Relaxed point defects in ZnSn2Se5 (P-1)

Each is one defect in a periodic cell, named by the atoms that it adds and removes. Nearby atoms may have rearranged, and its site needn't be the most stable one. Unless it was free, the lattice is the bulk crystal's, which may come from another functional.

One Se vacancy (Se29Sn12Zn6, charge +2), relaxed in r2SCAN+rVV10:
47
Lattice="-3.3405 9.6472 0.0345 7.797 5.7665 -6.2074 -8.9145 -3.8853 -6.2467" pbc="T T T"
Se -2.198 7.711 -10.948
Se -5.698 9.418 -10.806
Zn -1.146 1.834 -10.714
Se -2.318 3.924 -10.713
Se -2.076 11.475 -10.737
Zn -5.571 5.718 -8.097
Zn 1.211 5.826 -7.998
Se -1.201 5.941 -7.974
Se -7.881 1.9 -7.861
Se 2.295 3.703 -7.912
Se -7.968 5.842 -7.863
Se -4.247 7.749 -7.918
Se -4.334 3.632 -7.844
Se 2.372 7.903 -7.833
Se 2.235 11.543 -7.756
Se -1.171 1.863 -7.703
Se -1.143 9.612 -7.692
Se -4.404 0.031 -7.602
Sn -2.07 4.069 -6.463
Sn -5.784 1.982 -6.359
Sn -8.984 3.917 -6.299
Sn 4.443 3.893 -6.283
Sn -5.46 9.288 -6.288
Sn -8.993 -0.117 -6.184
Sn 1.161 1.964 -6.233
Sn 1.088 9.578 -6.184
Sn 4.487 11.617 -6.203
Sn -8.913 7.644 -6.113
Sn 4.442 7.636 -6.119
Sn -2.164 7.672 -6.107
Se -6.657 0.022 -4.667
Se 0.019 11.582 -4.68
Se -0.183 3.634 -4.62
Se -6.787 3.664 -4.602
Se -3.133 5.638 -4.581
Se -3.4 9.627 -4.624
Se 3.34 9.621 -4.601
Se 3.476 5.689 -4.539
Se -6.731 7.839 -4.503
Se -0.056 7.828 -4.505
Zn -5.544 5.726 -4.352
Zn 1.077 5.708 -4.448
Se -2.413 0.085 -1.665
Se -2.198 7.614 -1.672
Zn -3.361 9.712 -1.652
Se 1.227 2.124 -1.588
Se -2.256 3.823 -1.468

One Se vacancy (Se29Sn12Zn6, charge -2), loosely relaxed in r2SCAN+rVV10:
47
Lattice="-3.3405 9.6472 0.0345 7.797 5.7665 -6.2074 -8.9145 -3.8853 -6.2467" pbc="T T T"
Se -2.23 7.767 -10.955
Se -2.303 3.927 -10.797
Se -5.674 9.463 -10.8
Se -2.037 11.524 -10.695
Zn -1.078 1.85 -10.49
Zn 1.082 5.793 -8.171
Zn -5.541 5.823 -8.086
Se -7.95 5.803 -8.049
Se -1.296 5.809 -7.958
Se -4.611 0.054 -7.872
Se -4.381 3.746 -7.886
Se 2.315 3.731 -7.93
Se -4.331 7.873 -7.918
Se -7.857 1.942 -7.819
Se 2.28 7.872 -7.814
Se 2.243 11.49 -7.78
Se -1.228 1.847 -7.684
Se -1.082 9.667 -7.735
Sn -5.678 -1.98 -6.391
Sn -5.562 1.989 -6.267
Sn 1.125 1.984 -6.256
Sn -8.987 3.992 -6.344
Sn -2.23 7.712 -6.255
Sn -8.946 -0.029 -6.172
Sn -2.251 3.988 -6.218
Sn 4.433 3.964 -6.236
Sn 4.468 7.645 -6.21
Sn 4.457 11.631 -6.184
Sn -5.686 9.434 -6.082
Sn 1.077 9.592 -6.126
Se -6.885 3.623 -4.658
Se 0.005 11.632 -4.702
Se -6.669 -0.012 -4.647
Se -3.481 2.22 -4.573
Se -0.076 3.703 -4.619
Se 3.35 9.65 -4.61
Se -3.177 9.683 -4.598
Se -3.132 5.836 -4.538
Se 3.55 5.791 -4.489
Se -0.08 7.818 -4.526
Zn 1.145 5.755 -4.277
Zn -4.804 4.312 -3.646
Zn -3.413 9.687 -1.972
Se -2.47 0.021 -1.816
Se 1.097 2.124 -1.658
Se -2.224 7.61 -1.663
Se -2.233 3.859 -1.483

One Se vacancy (Se29Sn12Zn6, charge -1, atomic moments summing to 0.6 μB), loosely relaxed in r2SCAN+rVV10:
47
Lattice="-3.3405 9.6472 0.0345 7.797 5.7665 -6.2074 -8.9145 -3.8853 -6.2467" pbc="T T T"
Se -2.224 7.747 -10.951
Se -2.306 3.932 -10.806
Se -5.672 9.478 -10.808
Se -2.014 11.554 -10.762
Zn -1.069 1.869 -10.544
Zn 1.089 5.791 -8.128
Se -7.936 5.828 -7.952
Zn -5.522 5.827 -8.045
Se -4.629 0.022 -7.859
Se -4.385 3.733 -7.879
Se 2.331 3.736 -7.916
Se -1.292 5.829 -7.934
Se -4.333 7.883 -7.897
Se -7.847 1.935 -7.813
Se 2.29 7.876 -7.816
Se 2.255 11.488 -7.772
Se -1.208 1.857 -7.708
Se -1.098 9.673 -7.716
Sn -5.763 -1.962 -6.428
Sn -5.555 1.979 -6.25
Sn -8.981 3.955 -6.339
Sn -8.96 -0.034 -6.189
Sn 1.134 1.997 -6.249
Sn -2.244 3.97 -6.242
Sn 4.432 3.972 -6.227
Sn -2.236 7.719 -6.236
Sn 4.466 7.651 -6.207
Sn 4.46 11.627 -6.177
Sn -5.676 9.484 -6.092
Sn 1.086 9.591 -6.132
Se -6.666 -0.043 -4.663
Se 0.028 11.636 -4.705
Se -3.478 2.228 -4.559
Se -6.898 3.586 -4.642
Se -0.087 3.707 -4.628
Se -3.121 5.807 -4.573
Se 3.356 9.646 -4.607
Se -3.169 9.679 -4.6
Se 3.539 5.793 -4.505
Se -0.08 7.826 -4.539
Zn 1.133 5.757 -4.306
Zn -4.822 4.325 -3.649
Zn -3.416 9.663 -1.965
Se -2.476 0.008 -1.793
Se 1.061 2.131 -1.705
Se -2.212 7.601 -1.657
Se -2.245 3.858 -1.488

One Zn vacancy (Se30Sn12Zn5, charge -2), relaxed in r2SCAN+rVV10:
47
Lattice="-3.3405 9.6472 0.0345 7.797 5.7665 -6.2074 -8.9145 -3.8853 -6.2467" pbc="T T T"
Se -2.204 7.678 -11.008
Se -2.321 3.925 -10.829
Se -5.66 9.42 -10.806
Se -2.064 11.461 -10.775
Zn -1.114 1.848 -10.623
Zn 1.1 5.8 -8.127
Se -7.804 1.871 -7.872
Se 2.315 3.724 -7.914
Se -1.289 5.829 -7.932
Se 2.316 7.87 -7.905
Se -4.486 -0.028 -7.774
Se -1.124 1.905 -7.821
Se -4.485 3.885 -7.844
Se -7.786 5.818 -7.804
Se 2.226 11.568 -7.777
Se -4.426 7.75 -7.734
Se -1.142 9.611 -7.703
Sn -8.939 -0.104 -6.271
Sn -5.521 2.003 -6.306
Sn 1.14 1.983 -6.269
Sn -8.886 3.902 -6.331
Sn -2.289 3.909 -6.327
Sn 4.475 3.863 -6.27
Zn -5.571 5.766 -6.258
Sn -8.852 7.616 -6.167
Sn -2.256 7.623 -6.162
Sn 4.436 7.666 -6.225
Sn -5.621 9.524 -6.19
Sn 1.113 9.589 -6.225
Sn 4.458 11.587 -6.241
Se -3.316 1.906 -4.755
Se -6.717 3.779 -4.762
Se -6.68 -0.028 -4.712
Se -0.127 3.683 -4.654
Se -3.358 5.707 -4.692
Se -6.658 7.642 -4.657
Se 3.344 9.612 -4.685
Se 0.007 11.575 -4.696
Se 3.52 5.736 -4.59
Se -0.062 7.83 -4.569
Se -3.335 9.657 -4.626
Zn 1.113 5.732 -4.369
Zn -3.334 9.682 -1.887
Se -2.4 0.028 -1.694
Se -2.16 7.584 -1.682
Se 1.249 2.081 -1.632
Se -2.232 3.835 -1.56

One Zn vacancy (Se30Sn12Zn5, charge -1, atomic moments summing to 0.7 μB), relaxed in r2SCAN+rVV10:
47
Lattice="-3.3405 9.6472 0.0345 7.797 5.7665 -6.2074 -8.9145 -3.8853 -6.2467" pbc="T T T"
Se -2.207 7.671 -10.996
Se -2.334 3.926 -10.838
Se -5.649 9.414 -10.793
Se -2.064 11.47 -10.789
Zn -1.119 1.85 -10.631
Zn 1.112 5.796 -8.118
Se -7.795 1.872 -7.866
Se 2.329 3.72 -7.906
Se -1.283 5.819 -7.917
Se 2.305 7.878 -7.918
Se -4.485 -0.016 -7.781
Se -1.12 1.907 -7.823
Se -4.479 3.914 -7.82
Se -7.751 5.815 -7.789
Se 2.226 11.574 -7.774
Se -4.423 7.74 -7.738
Se -1.139 9.619 -7.712
Sn -8.944 -0.103 -6.274
Sn -5.527 1.997 -6.29
Sn 1.143 1.982 -6.263
Sn -8.89 3.876 -6.317
Sn -2.26 3.888 -6.314
Zn -5.574 5.765 -6.253
Sn -8.881 7.637 -6.181
Sn -2.252 7.648 -6.181
Sn 4.42 7.668 -6.248
Sn -5.614 9.53 -6.206
Sn 1.118 9.597 -6.225
Sn 4.452 11.579 -6.239
Sn 1.149 13.509 -6.215
Se -6.719 3.788 -4.759
Se -6.683 -0.027 -4.71
Se -3.316 1.894 -4.749
Se -3.391 5.712 -4.707
Se -6.663 7.616 -4.676
Se 3.344 9.603 -4.688
Se 0.005 11.567 -4.679
Se -0.122 3.683 -4.634
Se 3.527 5.749 -4.584
Se -0.068 7.832 -4.562
Se -3.344 9.653 -4.632
Zn 1.121 5.737 -4.361
Zn -3.344 9.677 -1.895
Se -2.41 0.015 -1.703
Se 1.24 2.083 -1.654
Se -2.158 7.579 -1.692
Se -2.231 3.844 -1.577

One Sn vacancy (Se30Sn11Zn6, charge -4), relaxed in r2SCAN+rVV10:
47
Lattice="-3.3405 9.6472 0.0345 7.797 5.7665 -6.2074 -8.9145 -3.8853 -6.2467" pbc="T T T"
Se -2.213 7.858 -10.859
Se -5.703 9.383 -10.87
Se -2.112 3.972 -10.843
Se -2.125 11.478 -10.829
Zn -1.214 1.827 -10.719
Zn 1.151 5.817 -8.303
Zn -5.588 5.744 -8.075
Se -4.387 3.663 -7.881
Se 2.26 3.678 -7.904
Se -1.287 5.801 -7.905
Se -1.1 1.84 -7.783
Se -7.804 1.877 -7.796
Se -7.965 5.819 -7.824
Se -4.385 7.829 -7.804
Se 2.377 7.817 -7.758
Se 2.227 11.548 -7.753
Se -4.494 -0.059 -7.719
Se -1.123 9.604 -7.693
Sn -8.923 3.816 -6.304
Sn -2.228 3.854 -6.308
Sn 4.441 3.898 -6.331
Sn -5.837 -1.95 -6.238
Sn -5.625 1.927 -6.209
Sn 1.132 1.956 -6.201
Sn -2.205 7.626 -6.184
Sn 1.131 9.535 -6.199
Sn 4.728 7.722 -6.104
Sn -5.658 9.519 -6.145
Sn 4.643 11.549 -6.142
Se -6.732 0.033 -4.66
Se -3.324 1.938 -4.73
Se 0.033 11.564 -4.706
Se -6.78 3.692 -4.576
Se -0.104 3.714 -4.612
Se -3.173 5.709 -4.582
Se 3.548 5.718 -4.599
Se -3.367 9.596 -4.641
Se 3.343 9.604 -4.566
Se -6.826 7.787 -4.542
Se -0.092 7.835 -4.532
Zn -5.578 5.757 -4.322
Zn 1.176 5.792 -4.097
Se -2.35 0.067 -1.689
Se 1.161 2.154 -1.717
Se -2.185 7.584 -1.667
Zn -3.252 9.726 -1.744
Se -2.357 3.89 -1.505

One interstitial Se atom (Se31Sn12Zn6, charge -2), loosely relaxed in r2SCAN+rVV10:
49
Lattice="-3.3405 9.6472 0.0345 7.797 5.7665 -6.2074 -8.9145 -3.8853 -6.2467" pbc="T T T"
Se -2.179 7.838 -10.982
Se -5.753 9.455 -10.841
Se -2.253 11.403 -10.813
Se -2.327 4.042 -10.729
Zn -1.258 1.901 -10.639
Zn 1.009 5.683 -8.193
Se -8.077 5.964 -8.171
Se 2.273 3.644 -8.049
Se -1.364 5.836 -8.004
Se -1.101 1.856 -7.901
Se -4.487 3.676 -7.935
Se -4.462 -0.096 -7.773
Se -7.745 1.95 -7.805
Se -1.136 9.552 -7.75
Se 2.205 11.537 -7.766
Se -4.45 7.702 -7.729
Se 2.262 7.67 -7.628
Zn -5.744 5.66 -7.431
Sn -9.14 3.985 -6.594
Sn -2.278 3.883 -6.385
Sn -8.979 0.008 -6.256
Sn 1.146 1.968 -6.319
Sn 4.397 3.945 -6.341
Sn -5.433 1.822 -6.229
Sn 1.018 9.538 -6.158
Sn -5.576 9.573 -6.229
Sn 4.457 11.62 -6.18
Sn -8.96 7.59 -6.143
Sn -2.207 7.612 -6.136
Sn 4.469 7.687 -6.06
Se -6.893 4.983 -5.297
Se -3.122 1.912 -4.782
Se -0.028 11.637 -4.756
Se -6.739 -0.11 -4.661
Se -0.076 3.746 -4.726
Se -3.306 9.678 -4.661
Se 3.266 9.684 -4.647
Se -3.083 5.694 -4.492
Se 3.542 5.702 -4.482
Zn 1.168 5.771 -4.451
Se -0.067 7.829 -4.464
Se -6.796 8.178 -4.358
Se -6.172 3.181 -4.083
Zn -5.304 6.365 -3.961
Zn -3.407 9.813 -1.903
Se -2.393 7.621 -1.799
Se -2.445 0.172 -1.7
Se 1.173 2.18 -1.645
Se -2.294 3.872 -1.511

One interstitial Zn atom (Se30Sn12Zn7, charge +2), loosely relaxed in r2SCAN+rVV10:
49
Lattice="-3.3405 9.6472 0.0345 7.797 5.7665 -6.2074 -8.9145 -3.8853 -6.2467" pbc="T T T"
Se -2.145 7.679 -10.892
Se -2.106 11.493 -10.894
Se -2.321 3.931 -10.763
Se -5.61 9.388 -10.679
Zn -1.167 1.859 -10.383
Zn -0.385 11.858 -9.149
Zn 1.06 5.979 -8.286
Zn -5.548 5.771 -8.209
Se -4.353 3.689 -7.856
Se -7.961 5.707 -7.948
Se -1.326 5.818 -7.908
Se 2.364 7.958 -7.868
Se -4.428 -0.055 -7.783
Se -7.761 1.82 -7.804
Se -1.045 1.922 -7.761
Se -4.323 7.84 -7.811
Se -1.068 9.81 -7.747
Se 2.189 11.623 -7.675
Se 2.223 3.895 -7.626
Sn -8.846 3.771 -6.314
Sn -8.871 7.61 -6.338
Sn -8.939 -0.114 -6.193
Sn -5.517 1.906 -6.25
Sn -2.216 3.867 -6.246
Sn 4.469 7.62 -6.189
Sn -5.557 9.607 -6.237
Sn 1.111 9.619 -6.185
Sn 1.155 1.936 -6.067
Sn 4.535 3.893 -6.071
Sn -2.278 7.521 -6.111
Sn 4.545 11.608 -6.126
Zn -5.526 5.63 -4.922
Se -6.634 -0.083 -4.696
Se -3.303 1.844 -4.718
Se -3.354 9.55 -4.651
Se -6.765 3.627 -4.606
Se -6.791 7.63 -4.599
Se -0.102 7.823 -4.607
Se 3.36 9.619 -4.626
Se 0.038 11.559 -4.578
Se -0.151 3.658 -4.528
Se -3.196 5.652 -4.497
Zn 1.088 5.722 -4.534
Se 3.493 5.777 -4.498
Se -2.381 -0.034 -1.618
Se 1.19 2.071 -1.632
Se -2.144 7.574 -1.599
Se -2.25 3.851 -1.457
Zn -3.333 9.644 -1.487

One interstitial Sn atom (Se30Sn13Zn6, charge +4), relaxed in r2SCAN+rVV10:
49
Lattice="-3.3405 9.6472 0.0345 7.797 5.7665 -6.2074 -8.9145 -3.8853 -6.2467" pbc="T T T"
Se -2.159 11.54 -10.905
Se -2.071 7.685 -10.788
Se -2.385 3.937 -10.725
Se -5.613 9.37 -10.649
Zn -1.237 1.875 -10.334
Sn -0.06 11.676 -9.239
Zn -5.709 5.99 -8.411
Zn 1.028 5.99 -8.277
Se -8.086 5.691 -8.039
Se -1.354 5.804 -7.86
Se 2.338 7.967 -7.875
Se -4.407 -0.008 -7.838
Se -4.287 7.894 -7.835
Se -7.747 1.826 -7.73
Se -1.074 2.011 -7.741
Se 2.234 3.875 -7.668
Se -1.162 9.776 -7.723
Se 2.157 11.619 -7.688
Se -4.538 3.954 -7.547
Sn -8.878 7.614 -6.441
Sn -2.174 0.031 -6.33
Sn -8.838 3.781 -6.279
Sn -5.522 1.802 -6.249
Sn 4.486 7.595 -6.241
Sn 1.079 9.591 -6.169
Sn -8.928 -0.129 -6.116
Sn -2.154 3.911 -6.125
Sn 1.15 1.937 -6.041
Sn 4.54 3.9 -6.043
Sn -2.342 7.442 -6.002
Sn 4.678 11.601 -5.984
Zn -5.337 5.335 -5.54
Se -6.633 7.412 -4.896
Se -6.581 -0.116 -4.671
Se -3.33 1.847 -4.715
Se 3.343 9.634 -4.672
Zn 1.116 5.765 -4.585
Se -0.128 7.825 -4.58
Se -3.367 9.556 -4.645
Se 0.037 11.559 -4.581
Se -6.838 3.74 -4.487
Se -0.077 3.676 -4.48
Se 3.509 5.814 -4.494
Se -3.234 5.632 -4.375
Se -2.393 -0.077 -1.646
Se 1.13 2.085 -1.613
Se -2.151 7.555 -1.537
Se -2.227 3.877 -1.415
Zn -3.346 9.63 -1.434

One interstitial Sn atom (Se30Sn13Zn6, charge +2), relaxed in r2SCAN+rVV10:
49
Lattice="-3.3405 9.6472 0.0345 7.797 5.7665 -6.2074 -8.9145 -3.8853 -6.2467" pbc="T T T"
Zn -1.21 1.953 -11.527
Se -2.188 7.655 -11.006
Se -5.628 9.506 -10.949
Se -2.202 11.541 -10.917
Se -2.267 3.938 -10.804
Sn -3.349 9.45 -9.257
Zn -5.598 5.642 -8.202
Se -4.328 3.645 -7.887
Se 2.197 3.672 -7.931
Se -7.964 5.837 -7.934
Zn 1.085 5.815 -7.916
Se -7.778 1.892 -7.809
Se -1.31 5.833 -7.813
Se 2.327 7.865 -7.786
Se 2.215 11.511 -7.779
Se -4.394 -0.01 -7.716
Se -1.124 1.869 -7.652
Se -1.142 9.571 -7.569
Se -4.424 7.685 -7.506
Sn 4.342 3.867 -6.389
Sn -8.878 -0.177 -6.33
Sn -8.871 3.921 -6.349
Sn 4.512 11.612 -6.329
Sn -5.554 1.968 -6.205
Sn -2.281 3.932 -6.157
Sn -8.828 7.708 -6.211
Sn 1.123 2.016 -6.126
Sn 4.479 7.633 -6.141
Sn 1.189 9.568 -6.085
Sn -2.319 -0.014 -6.025
Sn -2.115 7.582 -5.961
Se -6.717 -0.014 -4.693
Se 0.049 11.599 -4.68
Se -3.379 1.978 -4.613
Se -6.841 3.697 -4.605
Se 3.556 5.681 -4.563
Se -3.323 9.617 -4.569
Se 3.418 9.673 -4.601
Se -0.131 3.687 -4.511
Se -3.202 5.705 -4.422
Zn -5.612 5.757 -4.435
Se -6.81 7.831 -4.422
Se 0.019 7.85 -4.423
Zn 1.158 5.72 -4.283
Zn -3.299 9.663 -2.001
Se -2.356 0.05 -1.671
Se 1.289 2.079 -1.715
Se -2.1 7.579 -1.717
Se -2.237 3.808 -1.514

Se in place of one Zn atom (Se31Sn12Zn5, charge +2), relaxed in r2SCAN+rVV10:
48
Lattice="-3.3405 9.6472 0.0345 7.797 5.7665 -6.2074 -8.9145 -3.8853 -6.2467" pbc="T T T"
Se -2.084 7.719 -10.919
Se -2.29 3.958 -10.802
Se -2 11.54 -10.838
Zn -1.059 1.899 -10.699
Se -5.647 9.503 -10.677
Zn -5.529 5.762 -8.113
Se -4.428 -0.117 -7.906
Se -7.816 1.9 -7.852
Se -1.012 1.921 -7.859
Se -4.318 3.679 -7.932
Se -7.94 5.755 -7.923
Se -1.218 5.799 -7.864
Se -4.286 7.822 -7.899
Se 2.33 3.746 -7.8
Se 2.284 7.91 -7.738
Se -1.047 9.696 -7.692
Zn 1.167 5.812 -7.591
Se 2.234 11.559 -7.445
Sn -5.483 1.841 -6.424
Sn -2.195 3.807 -6.352
Sn -9.017 3.895 -6.375
Sn -9.012 7.641 -6.378
Sn -5.525 9.602 -6.374
Sn -8.955 -0.1 -6.275
Sn -2.167 7.732 -6.292
Sn 1.169 1.983 -6.176
Sn 4.464 7.651 -6.175
Sn 4.435 3.919 -6.084
Sn 1.068 9.575 -6.008
Sn 4.497 11.637 -6.014
Se -6.649 -0.01 -4.807
Se -3.33 1.814 -4.816
Se -6.757 3.585 -4.714
Se -6.756 7.827 -4.681
Se -3.38 9.598 -4.698
Se -0.215 3.675 -4.559
Se -3.278 5.7 -4.585
Se 3.457 5.799 -4.496
Se -0.205 7.799 -4.467
Se 3.366 9.607 -4.518
Se -0.035 11.584 -4.537
Se -5.636 5.696 -4.198
Zn 1.046 5.728 -4.242
Se 1.13 2.097 -1.759
Zn -3.41 9.655 -1.802
Se -2.461 -0.004 -1.636
Se -2.259 7.545 -1.64
Se -2.308 3.908 -1.437

Se in place of one Zn atom (Se31Sn12Zn5, charge +1, atomic moments summing to 0.7 μB), relaxed in r2SCAN+rVV10:
48
Lattice="-3.3405 9.6472 0.0345 7.797 5.7665 -6.2074 -8.9145 -3.8853 -6.2467" pbc="T T T"
Se -2.154 7.692 -10.94
Se -2.283 3.951 -10.776
Se -2.018 11.513 -10.795
Zn -1.086 1.871 -10.666
Se -5.644 9.454 -10.734
Se -4.447 -0.088 -7.863
Se -4.336 3.684 -7.936
Se -7.951 5.773 -7.887
Se -7.814 1.902 -7.839
Se -1.045 1.913 -7.821
Se 2.302 3.741 -7.822
Se -1.234 5.81 -7.844
Se -4.313 7.837 -7.845
Se 2.312 7.866 -7.767
Zn -5.542 5.758 -7.734
Se -1.091 9.657 -7.697
Se 2.216 11.563 -7.665
Zn 1.148 5.805 -7.591
Sn -5.51 1.868 -6.37
Sn -8.959 -0.105 -6.262
Sn -2.209 3.847 -6.303
Sn -9.001 3.878 -6.321
Sn -8.955 7.661 -6.263
Sn -5.576 9.608 -6.292
Sn 1.17 1.973 -6.189
Sn 4.472 3.875 -6.178
Sn -2.178 7.708 -6.214
Sn 4.449 7.658 -6.121
Sn 1.108 9.611 -6.12
Sn 4.441 11.596 -6.142
Se -5.603 5.7 -5.078
Se -6.678 -0.004 -4.754
Se -3.333 1.881 -4.774
Se -3.375 9.62 -4.662
Se -6.759 3.55 -4.6
Se -0.171 3.675 -4.559
Se 3.343 9.625 -4.563
Se -0.001 11.574 -4.6
Se -3.273 5.687 -4.472
Se 3.484 5.741 -4.513
Se -0.138 7.825 -4.493
Se -6.797 7.943 -4.529
Zn 1.074 5.742 -4.252
Zn -3.371 9.669 -1.792
Se 1.185 2.096 -1.693
Se -2.422 0.034 -1.616
Se -2.216 7.564 -1.648
Se -2.281 3.849 -1.473

Zn in place of one Se atom (Se29Sn12Zn7, charge +2), loosely relaxed in r2SCAN+rVV10:
48
Lattice="-3.3405 9.6472 0.0345 7.797 5.7665 -6.2074 -8.9145 -3.8853 -6.2467" pbc="T T T"
Zn -1.111 1.891 -11.224
Se -2.243 7.673 -11.161
Se -5.716 9.52 -10.994
Se -2.09 11.388 -10.904
Se -2.196 3.975 -10.845
Zn 1.1 5.693 -8.248
Se 2.266 3.618 -8.004
Se -1.282 5.965 -8.019
Se -7.711 1.878 -7.883
Se -7.877 5.902 -7.915
Se -4.24 7.715 -7.917
Zn -5.506 5.662 -7.772
Se 2.18 11.538 -7.813
Se -1.166 1.841 -7.737
Se -4.421 3.527 -7.665
Se 2.31 7.735 -7.735
Se -1.172 9.597 -7.702
Se -4.488 0.136 -7.469
Sn -8.889 3.851 -6.519
Sn -2.101 4.056 -6.534
Sn -8.916 -0.046 -6.434
Sn -5.51 9.292 -6.365
Sn 4.443 11.691 -6.361
Sn 1.107 1.962 -6.256
Sn 4.311 3.892 -6.326
Sn 1.038 9.625 -6.178
Sn -8.878 7.646 -6.103
Sn -2.154 7.653 -6.095
Sn 4.465 7.681 -6.001
Sn -5.017 1.991 -5.422
Se -0.209 3.67 -4.68
Se -3.44 9.638 -4.654
Se 3.324 9.701 -4.69
Se -0.011 11.617 -4.689
Se -6.737 -0.031 -4.645
Se -6.896 3.678 -4.591
Se -3.167 5.629 -4.601
Se 3.51 5.686 -4.53
Se -6.705 7.85 -4.494
Se -0.044 7.861 -4.501
Zn -5.592 5.694 -4.326
Zn 1.061 5.719 -4.181
Zn -3.525 1.999 -3.166
Zn -3.32 9.735 -2.021
Se -2.189 7.609 -1.856
Se -2.403 0.187 -1.724
Se 1.308 2.117 -1.701
Se -2.359 3.749 -1.637

Zn in place of one Se atom (Se29Sn12Zn7, charge +4), loosely relaxed in r2SCAN+rVV10:
48
Lattice="-3.3405 9.6472 0.0345 7.797 5.7665 -6.2074 -8.9145 -3.8853 -6.2467" pbc="T T T"
Se -2.247 7.681 -11.072
Zn -1.116 1.849 -11.043
Se -5.74 9.497 -10.888
Se -2.081 11.438 -10.783
Se -2.199 3.951 -10.682
Zn 1.114 5.693 -8.265
Se 2.295 3.639 -7.992
Zn -5.558 5.774 -8.037
Se -1.261 5.97 -8.016
Se -7.891 1.9 -7.905
Se -4.34 3.684 -7.92
Se -7.95 5.878 -7.881
Se -4.238 7.802 -7.922
Se 2.203 11.537 -7.792
Se -1.205 1.861 -7.693
Se 2.295 7.736 -7.699
Se -1.15 9.607 -7.69
Se -4.412 0.035 -7.604
Sn -5.761 2.035 -6.458
Sn -2.077 4.08 -6.51
Sn -8.967 3.92 -6.372
Sn 1.109 1.975 -6.26
Sn 4.332 3.844 -6.3
Sn -5.473 9.318 -6.297
Sn 4.42 11.724 -6.272
Sn -8.913 -0.121 -6.219
Sn 1.036 9.69 -6.155
Sn -8.884 7.638 -6.099
Sn -2.152 7.661 -6.107
Sn 4.466 7.66 -5.792
Se -6.631 0.04 -4.692
Se -0.19 3.667 -4.652
Se -6.764 3.638 -4.633
Se -3.155 5.613 -4.606
Se -3.381 9.649 -4.624
Se 3.311 9.712 -4.602
Se -0.044 11.612 -4.649
Se 3.48 5.618 -4.486
Zn -5.565 5.731 -4.48
Zn 1.074 5.727 -4.48
Se -6.713 7.872 -4.479
Se -0.026 7.857 -4.529
Zn -3.403 2.049 -2.59
Zn -3.229 9.758 -1.976
Se -2.175 7.608 -1.765
Se -2.302 0.156 -1.587
Se 1.292 2.179 -1.635
Se -2.264 3.854 -1.502

Zn in place of one Se atom (Se29Sn12Zn7, charge -2), loosely relaxed in r2SCAN+rVV10:
48
Lattice="-3.3405 9.6472 0.0345 7.797 5.7665 -6.2074 -8.9145 -3.8853 -6.2467" pbc="T T T"
Se -2.245 7.682 -10.99
Se -2.328 3.933 -10.889
Se -5.666 9.487 -10.896
Se -2.064 11.483 -10.775
Zn -1.096 1.877 -10.639
Zn 1.038 5.774 -8.168
Se -1.045 1.937 -7.948
Se -4.459 3.661 -7.917
Se 2.248 3.703 -7.937
Se -7.943 5.818 -7.925
Se -1.344 5.846 -7.915
Se 2.31 7.831 -7.925
Zn -5.552 5.78 -7.823
Se -4.358 7.866 -7.8
Se 2.208 11.557 -7.8
Se -4.553 -0.029 -7.738
Se -7.691 1.907 -7.724
Se -1.132 9.566 -7.678
Sn -8.949 -0.062 -6.297
Sn -2.288 -0.004 -6.305
Sn 1.131 1.975 -6.259
Sn -8.905 3.91 -6.306
Sn -2.222 3.91 -6.332
Sn 4.363 3.896 -6.278
Sn 4.482 11.647 -6.276
Sn -8.899 7.65 -6.176
Sn 4.433 7.696 -6.229
Sn 1.089 9.559 -6.205
Sn -2.227 7.607 -6.095
Sn -5.345 1.986 -5.888
Se 3.332 9.67 -4.686
Se 0.018 11.561 -4.708
Se -6.816 -0.111 -4.614
Se -0.064 3.644 -4.561
Se 0.011 7.747 -4.56
Se -6.796 7.809 -4.563
Se -3.187 9.618 -4.622
Se -6.908 3.748 -4.531
Se -3.225 5.755 -4.454
Se 3.603 5.775 -4.513
Zn -5.623 5.743 -4.234
Zn -3.217 1.358 -4.091
Zn 1.214 5.666 -4.115
Zn -3.302 9.737 -2.041
Se -2.402 0.222 -1.942
Se 1.254 2.12 -1.651
Se -2.14 7.628 -1.704
Se -2.261 3.867 -1.603

Zn in place of one Sn atom (Se30Sn11Zn7, charge -2), relaxed in r2SCAN+rVV10:
48
Lattice="-3.3405 9.6472 0.0345 7.797 5.7665 -6.2074 -8.9145 -3.8853 -6.2467" pbc="T T T"
Se -2.165 7.685 -10.979
Se -2.246 3.954 -10.801
Se -5.669 9.409 -10.845
Se -2.087 11.452 -10.78
Zn -1.155 1.855 -10.728
Zn 1.144 5.811 -8.217
Zn -5.582 5.789 -8.041
Se -4.392 3.701 -7.874
Se 2.297 3.697 -7.902
Se -1.277 5.811 -7.884
Se -7.79 1.885 -7.805
Se -1.104 1.884 -7.785
Se -7.976 5.828 -7.847
Se -4.353 7.856 -7.82
Se 2.367 7.852 -7.796
Se 2.241 11.541 -7.751
Se -4.479 -0.052 -7.724
Se -1.125 9.606 -7.696
Sn -8.923 3.838 -6.303
Sn -2.228 3.876 -6.285
Sn 4.457 3.888 -6.294
Sn -5.674 -1.981 -6.182
Zn -9.023 -0.108 -6.231
Sn -5.579 1.939 -6.225
Sn 1.145 1.971 -6.226
Sn -2.205 7.641 -6.167
Sn 1.107 9.548 -6.186
Sn -5.62 9.552 -6.173
Sn 4.566 11.577 -6.2
Sn 4.566 7.674 -6.138
Se -6.72 0.009 -4.666
Se -3.321 1.932 -4.73
Se 0.03 11.569 -4.698
Se -6.793 3.678 -4.596
Se -0.105 3.678 -4.597
Se -3.168 5.718 -4.564
Se 3.538 5.712 -4.575
Se -3.347 9.626 -4.641
Se 3.338 9.625 -4.603
Se -6.779 7.801 -4.538
Se -0.072 7.82 -4.532
Zn -5.571 5.734 -4.405
Zn 1.147 5.74 -4.194
Se -2.368 0.049 -1.678
Se -2.175 7.614 -1.67
Zn -3.292 9.74 -1.71
Se 1.17 2.175 -1.571
Se -2.248 3.847 -1.478
